Relaxed structures from a DFT study of a regular O atom near the interface of amorphous HfO2 on amorphous InGaZnO4

They can include metastable forms and reference structures, such as a clean host or a free molecule. Learned potentials proposed many of the starting structures, and made any amorphous part.

A reaction's end (Ga20HHf40In20O160Zn20, charge +1), relaxed in r2SCAN:
261
Lattice="11 0 0 0 11 0 0 0 26.3517" pbc="T T T"
O 7.895 1.046 0.046
O 6.062 8.408 0.088
In 1.718 9.339 0.231
O 4.365 5.728 0.441
O 5.183 0.099 0.475
Ga 0.865 4.354 0.724
O 3.431 8.287 0.674
In 9.538 2.168 0.902
O 10.378 5.618 0.88
Zn 5.223 2.039 1.002
O 0.204 7.985 1.119
O 7.629 9.786 1.528
Zn 6.977 7.515 1.588
O 7.178 5.442 1.682
In 4.831 9.582 1.827
In 1.881 1.053 1.925
In 9.693 9.576 1.86
O 0.738 10.312 1.851
O 0.75 2.853 1.99
O 1.835 5.378 1.996
Zn 7.258 0.605 2.054
O 3.657 2.162 2.21
Ga 8.992 5.527 2.226
In 3.627 6.616 2.212
O 6.63 2.436 2.341
O 8.783 7.471 2.306
Ga 0.642 6.786 2.47
O 9.223 3.679 2.638
O 9.247 0.872 2.654
O 5.355 7.76 2.78
Zn 2.939 3.789 2.89
Zn 6.186 4.221 2.881
O 3.193 10.451 2.851
O 1.977 7.837 3.135
O 5.843 10.872 3.393
O 4.507 4.889 3.459
O 10.453 5.946 3.642
Ga 1.6 9.621 3.587
Zn 4.225 0.944 3.724
Zn 8.14 2.456 3.835
In 0.094 3.861 3.794
O 10.331 9.303 3.929
O 1.216 0.62 4.107
O 7.66 5.992 4.525
In 9.118 7.612 4.515
In 10.181 0.388 4.599
O 1.987 3.999 4.586
In 5.781 7.182 4.745
Ga 6.83 10.38 4.835
O 6.769 3.26 5.029
O 3.662 6.814 4.955
O 7.282 8.652 4.992
O 8.16 0.673 5.233
O 10.181 2.643 5.191
O 3.724 1.739 5.401
In 3.655 4.791 5.539
O 2.037 9.421 5.459
Ga 7.261 4.806 5.873
In 2.006 0.632 6.097
Zn 5.419 2.164 6.059
Ga 2.987 7.999 6.137
O 5.957 0.09 6.317
O 5.633 5.59 6.31
O 9.916 7.529 6.475
O 10.944 10.758 6.505
O 4.746 8.465 6.715
Zn 0.384 8.813 6.762
Ga 10.608 3.055 6.936
Ga 7.714 0.971 7.08
O 0.047 4.771 7.409
O 8.319 4.898 7.388
O 1.834 7.432 7.447
Ga 4.864 10.14 7.46
O 0.975 1.933 7.616
O 3.273 4.451 7.562
Ga 9.74 6.106 7.578
O 6.439 2.241 7.705
Zn 5.569 6.956 7.703
O 3.133 10.736 7.715
O 9.166 2.171 7.763
Zn 1.726 5.572 8.031
O 8.435 10.597 8.081
In 10.371 0.402 8.447
O 7.185 7.246 8.699
O 0.579 9.55 8.836
In 7.768 3.465 8.904
O 5.736 10.39 9.034
Zn 2.02 2.265 9.156
Ga 4.187 4.504 9.236
O 4.486 6.427 9.211
In 7.528 9.177 9.248
O 10.229 6.678 9.325
Ga 2.363 10.008 9.254
Zn 5.471 1.345 9.436
O 3.922 2.647 9.562
O 6.06 4.487 10.006
Ga 10.872 8.335 10.047
O 3.61 8.904 10.025
O 2.353 5.353 10.059
O 2.132 0.459 10.304
O 7.122 1.971 10.275
O 10.031 0.952 10.416
Ga 3.096 7.113 10.381
O 8.98 3.979 10.578
In 6.279 6.591 10.561
O 9.249 9.037 10.591
Ga 9.607 5.697 10.774
O 1.298 2.726 10.94
O 1.36 7.906 11.072
O 6.451 8.714 11.091
Ga 4.89 9.771 11.174
O 5.037 0.601 11.324
In 8.241 0.637 11.345
Zn 0.605 0.668 11.544
In 3.383 1.802 11.576
Ga 1.68 4.373 11.604
O 8.16 6.431 11.635
Zn 6.738 3.34 11.677
O 4.341 6.684 11.839
O 10.994 5.217 11.895
O 3.47 3.881 12.133
In 9.812 3.216 12.411
In 8.574 8.451 12.525
O 0.206 9.999 12.544
H 2.867 6.813 12.713
O 7.896 2.162 12.879
Ga 4.482 5.171 12.865
Ga 1.019 8.421 12.948
O 4.278 9.369 12.899
O 7.956 10.487 12.999
O 6.192 4.528 13.114
O 10.762 1.594 13.207
O 2.618 1.022 13.342
O 2.133 6.78 13.367
O 10.44 7.486 13.363
O 1.204 3.951 13.598
Zn 7.743 5.783 13.705
Zn 5.66 8.447 13.763
O 7.297 7.639 13.89
O 9.404 4.595 13.967
Zn 10.231 10.767 13.954
Hf 0.179 5.713 14.117
Zn 3.285 10.368 14.183
Hf 1.409 2.15 14.477
Hf 7.347 0.979 14.608
O 4.272 5.587 14.685
O 1.862 8.853 14.713
O 5.589 2.276 15.086
Hf 3.083 7.261 15.346
O 8.892 10.884 15.35
Hf 5.621 4.254 15.429
O 0.601 0.314 15.507
O 4.796 8.289 15.516
O 7.338 5.139 15.617
O 8.376 2.353 15.707
O 1.626 5.817 15.722
O 6.023 10.841 15.727
O 2.841 2.643 15.877
O 0.048 2.792 15.935
O 10.169 5.986 15.899
O 3.226 10.787 16.077
Hf 9.159 4.25 16.192
Hf 9.925 1.157 16.547
Hf 4.492 1.248 16.558
Hf 1.285 9.768 16.721
O 7.561 7.831 16.929
Hf 6.033 9.134 17.011
O 10.81 8.251 17.1
O 2.436 7.893 17.17
O 5.364 4.357 17.357
Hf 0.584 6.402 17.409
Hf 1.731 3.309 17.528
O 10.869 4.336 17.665
O 10.356 10.588 17.777
O 5.865 1.538 18.029
O 8.291 4.608 17.957
O 5.177 7.529 18.057
Hf 9.03 8.687 18.131
Hf 6.772 6.129 18.177
O 9.285 1.94 18.304
O 3.448 2.276 18.294
O 7.573 10.109 18.289
O 2.13 10.28 18.398
O 2.095 5.151 18.512
O 4.924 10.083 18.522
O 0.967 1.941 18.694
Hf 3.538 8.545 19.045
Hf 5.218 3.256 19.176
Hf 9.804 3.727 19.299
O 10.587 6.2 19.304
O 8.134 7.181 19.271
Hf 6.296 0.291 19.71
Hf 9.843 0.402 19.657
Hf 2.583 0.835 19.726
O 5.834 5.311 19.732
O 1.68 7.79 19.712
O 10.005 9.106 19.912
O 6.841 2.53 20.19
Hf 1.38 5.789 20.349
O 4.574 1.3 20.393
O 8.636 4.745 20.53
O 3.01 9.946 20.636
O 8.15 0.075 20.702
O 0.597 0.193 20.675
O 0.401 4.063 20.7
O 4.264 7.632 20.695
O 9.739 2.167 20.77
O 4.152 3.853 20.797
Hf 9.262 6.63 20.95
Hf 0.811 9.127 21.062
O 2.284 2.042 21.385
O 6.004 9.97 21.444
Hf 4.664 5.746 21.595
O 0.154 7.05 21.744
Hf 7.51 3.583 21.773
Hf 0.403 2.283 21.899
O 7.948 7.837 21.865
O 2.533 5.936 21.972
Hf 4.128 2.358 22.338
O 6.504 5.244 22.297
Hf 4.2 9.243 22.28
Hf 7.919 9.794 22.337
O 10.101 9.587 22.536
O 2.099 8.69 22.613
O 4.028 0.246 22.85
O 6.16 2.44 22.894
O 8.941 5.624 22.858
O 5.1 7.413 23.112
O 4.152 4.309 23.217
O 8.718 2.914 23.255
O 0.618 0.845 23.459
O 0.416 3.436 23.537
Hf 1.532 6.963 23.452
Hf 7.242 6.757 23.578
O 8.518 0.153 23.946
O 7.273 8.804 24.078
O 3.264 2.144 24.308
Hf 9.688 4.431 24.365
Hf 10.391 10.443 24.359
O 3.962 9.285 24.522
O 6.12 0.323 24.576
Hf 7.325 1.994 24.579
O 0.085 6.039 24.594
O 2.948 6.344 24.698
Hf 4.123 0.26 24.88
O 5.89 5.853 24.896
O 0.606 8.648 24.876
Hf 1.203 2.073 25.022
Hf 3.994 4.357 25.185
O 8.486 6.372 25.255
Hf 4.569 7.426 25.33
O 8.233 3.611 25.618
O 5.563 3.081 25.742
Hf 7.263 10.027 25.779
O 10.788 0.81 25.917
O 10.737 3.348 25.933
Hf 10.152 7.299 25.861
O 9.293 9.274 25.883
O 2.254 3.703 26.022
O 2.378 0.409 26.122
Zn 6.834 4.82 26.246

A reaction's end (Ga20HHf40In20O160Zn20, charge +1), relaxed in r2SCAN:
261
Lattice="11 0 0 0 11 0 0 0 26.3517" pbc="T T T"
O 7.846 1.055 0.073
O 6.021 8.413 0.119
In 1.709 9.329 0.232
O 4.354 5.716 0.446
O 5.168 0.095 0.468
Ga 0.845 4.355 0.726
O 3.413 8.276 0.678
In 9.501 2.183 0.89
O 10.354 5.606 0.89
Zn 5.212 2.03 0.998
O 0.201 7.971 1.128
O 7.603 9.781 1.55
Zn 6.961 7.513 1.59
O 7.161 5.443 1.689
In 4.825 9.572 1.821
O 0.728 10.305 1.849
In 1.864 1.052 1.904
In 9.679 9.58 1.855
O 0.739 2.856 1.991
O 1.82 5.377 1.999
Zn 7.243 0.603 2.07
O 3.642 2.157 2.199
Ga 8.973 5.519 2.236
In 3.614 6.611 2.209
O 8.772 7.465 2.296
O 6.606 2.431 2.35
Ga 0.634 6.784 2.484
O 9.238 0.871 2.642
O 9.205 3.673 2.648
O 5.339 7.75 2.785
O 3.19 10.447 2.835
Zn 2.918 3.782 2.874
Zn 6.162 4.216 2.862
O 1.971 7.832 3.149
O 5.827 10.867 3.401
O 4.491 4.876 3.453
O 10.441 5.941 3.647
Ga 1.604 9.623 3.571
Zn 4.212 0.945 3.712
Zn 8.119 2.449 3.829
In 0.084 3.858 3.792
O 10.315 9.3 3.924
O 1.225 0.61 4.094
O 7.659 5.975 4.515
In 9.099 7.613 4.497
In 10.181 0.393 4.57
O 1.979 3.976 4.582
In 5.774 7.161 4.734
Ga 6.821 10.37 4.834
O 6.76 3.234 5.038
O 3.658 6.79 4.956
O 7.268 8.639 4.995
O 8.158 0.663 5.221
O 10.19 2.619 5.183
O 3.731 1.723 5.405
In 3.654 4.762 5.525
O 2.032 9.408 5.452
Ga 7.257 4.785 5.861
In 2.014 0.617 6.087
Zn 5.424 2.141 6.077
Ga 2.979 7.978 6.128
O 5.97 0.075 6.333
O 5.635 5.574 6.296
O 9.921 7.518 6.446
O 10.938 10.77 6.471
O 4.734 8.461 6.704
Zn 0.382 8.819 6.671
Ga 10.647 3.017 6.919
Ga 7.741 0.966 7.066
O 0.101 4.739 7.334
O 8.339 4.859 7.357
O 1.821 7.399 7.423
O 3.297 4.405 7.547
Ga 9.775 6.043 7.482
Ga 4.867 10.128 7.461
O 1.004 1.901 7.628
O 6.47 2.223 7.714
Zn 5.569 6.955 7.668
O 3.138 10.721 7.714
O 9.204 2.152 7.768
Zn 1.766 5.547 8.021
O 8.46 10.598 8.075
In 10.405 0.388 8.435
O 7.186 7.258 8.653
O 0.606 9.541 8.748
In 7.817 3.444 8.91
O 5.734 10.367 9.046
Zn 2.05 2.203 9.177
Ga 4.223 4.459 9.21
O 4.524 6.381 9.18
O 10.211 6.572 9.238
In 7.557 9.173 9.218
Ga 2.383 9.951 9.243
Zn 5.525 1.345 9.433
O 3.95 2.611 9.562
Ga 10.839 8.242 9.803
O 6.109 4.429 9.969
O 3.649 8.86 10.009
O 2.426 5.316 10.051
O 2.197 0.393 10.329
O 7.195 1.934 10.28
O 10.149 0.814 10.446
Ga 3.187 7.065 10.405
In 6.325 6.542 10.493
O 9.314 8.968 10.535
O 9.087 3.886 10.576
Ga 9.652 5.625 10.744
O 1.339 7.808 10.816
O 1.344 2.684 10.957
O 6.533 8.748 11.082
Ga 4.937 9.797 11.107
O 5.113 0.623 11.321
In 8.325 0.621 11.345
O 8.169 6.346 11.542
Zn 0.707 0.532 11.589
In 3.439 1.793 11.593
Ga 1.724 4.353 11.585
Zn 6.792 3.289 11.702
O 4.526 6.711 11.801
O 0.065 5.236 11.855
O 3.494 3.887 12.131
In 9.961 3.165 12.435
In 8.474 8.371 12.44
Ga 0.896 8.125 12.574
Ga 4.474 5.21 12.836
O 4.273 9.392 12.806
O 0.64 9.91 12.828
O 8.006 2.126 12.882
O 8.301 10.441 13.018
O 6.174 4.484 13.098
O 10.883 1.482 13.206
O 10.305 7.434 13.224
O 2.821 1.038 13.424
O 1.939 6.869 13.48
Zn 5.491 8.158 13.512
O 1.179 3.904 13.56
Zn 7.777 5.707 13.617
O 7.188 7.522 13.781
O 9.418 4.571 13.929
Zn 10.224 10.673 13.879
Hf 0.221 5.693 14.109
H 1.448 9.509 14.209
Zn 3.637 10.43 14.25
Hf 1.505 2.107 14.492
O 4.232 5.591 14.649
Hf 7.541 1.028 14.68
O 1.895 9.049 14.968
O 5.76 2.323 15.097
Hf 2.948 7.18 15.289
O 4.669 8.242 15.325
Hf 5.636 4.301 15.388
O 9.121 10.975 15.419
O 7.335 5.206 15.584
O 0.82 0.384 15.667
O 6.292 10.847 15.703
O 8.523 2.408 15.766
O 2.948 2.705 15.844
O 1.635 5.664 15.805
O 10.189 6.058 15.848
O 0.18 2.869 15.904
O 3.735 10.74 16.142
Hf 9.146 4.34 16.192
Hf 10.123 1.256 16.639
Hf 4.588 1.429 16.575
Hf 5.718 9.187 16.789
Hf 1.152 9.739 16.883
O 7.389 8.147 16.98
O 2.29 7.858 17.153
O 10.684 8.264 17.185
O 5.369 4.326 17.324
Hf 0.544 6.428 17.443
Hf 1.764 3.413 17.46
O 10.836 4.375 17.638
O 8.254 4.727 17.932
O 4.974 7.463 17.909
O 10.443 10.635 17.889
O 5.868 1.525 18.088
Hf 6.656 6.211 18.168
Hf 8.937 8.807 18.19
O 9.32 2.046 18.332
O 3.47 2.367 18.286
O 2.275 10.304 18.352
O 1.021 1.962 18.538
O 2.058 5.205 18.547
O 5.099 9.947 18.626
O 7.926 10.485 18.636
Hf 3.505 8.534 19.055
Hf 5.207 3.291 19.194
O 8.034 7.245 19.23
Hf 9.773 3.868 19.315
O 10.537 6.155 19.317
Hf 9.588 0.503 19.686
Hf 2.537 0.892 19.693
O 5.759 5.371 19.702
O 1.612 7.832 19.716
Hf 6.269 0.287 19.819
O 9.916 8.918 20.017
O 6.817 2.58 20.209
O 4.526 1.323 20.395
Hf 1.341 5.818 20.384
O 8.56 4.852 20.523
O 0.449 0.225 20.608
O 2.943 9.988 20.644
O 0.401 4.061 20.691
O 4.217 7.647 20.695
O 9.626 2.293 20.798
O 4.125 3.873 20.808
Hf 9.218 6.749 20.921
O 8.065 0.234 20.999
Hf 0.727 9.176 21.081
O 2.229 2.039 21.379
O 5.951 9.952 21.492
Hf 4.63 5.758 21.618
Hf 7.544 3.588 21.783
O 0.119 7.036 21.769
Hf 0.34 2.284 21.889
O 7.869 7.851 21.894
O 2.508 5.96 21.994
Hf 4.096 2.373 22.337
O 6.47 5.234 22.29
Hf 4.129 9.259 22.281
Hf 7.857 9.802 22.435
O 2.033 8.714 22.618
O 10.052 9.576 22.582
O 3.989 0.26 22.853
O 6.133 2.462 22.895
O 8.907 5.615 22.864
O 5.049 7.411 23.116
O 4.112 4.321 23.224
O 8.692 2.899 23.31
O 0.571 0.844 23.454
O 0.385 3.436 23.527
Hf 1.492 6.981 23.468
Hf 7.216 6.731 23.577
O 8.488 0.12 24.042
O 7.228 8.768 24.145
O 3.233 2.151 24.308
Hf 9.655 4.442 24.383
Hf 10.373 10.439 24.393
O 3.92 9.291 24.523
O 6.094 0.314 24.562
Hf 7.272 2.008 24.6
O 0.058 6.041 24.611
O 2.914 6.356 24.718
Hf 4.096 0.267 24.878
O 5.859 5.848 24.895
O 0.578 8.643 24.895
Hf 1.173 2.083 25.007
Hf 3.969 4.361 25.192
O 8.463 6.348 25.269
Hf 4.548 7.432 25.322
O 5.539 3.071 25.734
O 8.212 3.608 25.661
Hf 7.236 10.036 25.804
O 10.768 0.822 25.931
O 10.72 3.353 25.93
Hf 10.124 7.29 25.886
O 9.275 9.266 25.927
O 2.232 3.703 26.025
O 2.353 0.405 26.117
Zn 6.818 4.84 26.248
